Relaxed crystal structures

Au7P10I (P-62m), relaxed in r2SCAN:
{"group": "P-62m", "cell": {"a": 6.224, "c": 11.288}, "sites": [["Au", "2c", "1/3", "2/3", 0], ["Au", "2e", 0, 0, 0.2711], ["Au", "3g", 0.4482, 0, 0.5], ["P", "4h", "1/3", "2/3", 0.2058], ["P", "6i", 0.375, 0, 0.2967], ["I", "1a", 0, 0, 0]]}

Au2P3 (C2/m), relaxed in r2SCAN:
{"group": "C2/m", "cell": {"a": 5.892, "b": 14.452, "c": 4.736, "beta": 107.67}, "sites": [["Au", "4f", 0.25, 0.25, 0.5], ["Au", "4g", 0, 0.3902, 0], ["P", "4i", 0.1819, 0, 0.4673], ["P", "8j", 0.1713, 0.122, 0.1789]]}

Au7P10I (P-31m), relaxed in r2SCAN:
{"group": "P-31m", "cell": {"a": 6.236, "c": 11.147}, "sites": [["Au", "2c", "1/3", "2/3", 0], ["Au", "2e", 0, 0, 0.2782], ["Au", "3g", 0.5, 0, 0.5], ["P", "4h", "1/3", "2/3", 0.2079], ["P", "6k", 0.375, 0, 0.301], ["I", "1a", 0, 0, 0]]}

AuP (Imma), relaxed in r2SCAN:
{"group": "Imma", "cell": {"a": 3.28, "b": 8.63, "c": 6.447}, "sites": [["Au", "4a", 0, 0, 0], ["P", "4e", 0, 0.25, 0.136]]}

AuP (Cmcm), relaxed in r2SCAN:
{"group": "Cmcm", "cell": {"a": 8.694, "b": 7.179, "c": 11.699}, "sites": [["Au", "16h", 0.2499, 0.3509, 0.1179], ["P", "8f", 0, 0.9586, 0.0911], ["P", "8f", 0, 0.2488, 0.1541]]}

Au2P5 (C2/m), relaxed in r2SCAN:
{"group": "C2/m", "cell": {"a": 5.9, "b": 21.048, "c": 4.695, "beta": 108.88}, "sites": [["Au", "4f", 0.25, 0.25, 0.5], ["Au", "4g", 0, 0.3507, 0], ["P", "4i", 0.183, 0, 0.1675], ["P", "8j", 0.1848, 0.079, 0.4808], ["P", "8j", 0.1754, 0.1608, 0.1815]]}

AuP (I41/acd), relaxed in r2SCAN:
{"group": "I4_1/acd", "origin": 2, "cell": {"a": 11.375, "c": 6.2}, "sites": [["Au", "16c", 0, 0, 0], ["P", "16f", 0.8188, 0.0688, 0.125]]}

Au2P7 (C2/m), relaxed in r2SCAN:
{"group": "C2/m", "cell": {"a": 5.909, "b": 27.637, "c": 4.674, "beta": 108.56}, "sites": [["Au", "4f", 0.25, 0.25, 0.5], ["Au", "4g", 0, 0.3264, 0], ["P", "4i", 0.1858, 0, 0.4842], ["P", "8j", 0.1846, 0.0592, 0.1659], ["P", "8j", 0.1844, 0.1195, 0.4792], ["P", "8j", 0.1747, 0.1821, 0.1811]]}

AuP (I4/mmm), relaxed in r2SCAN:
{"group": "I4/mmm", "cell": {"a": 11.269, "c": 3.269}, "sites": [["Au", "8i", 0.2294, 0, 0], ["P", "8h", 0.2045, 0.2045, 0]]}
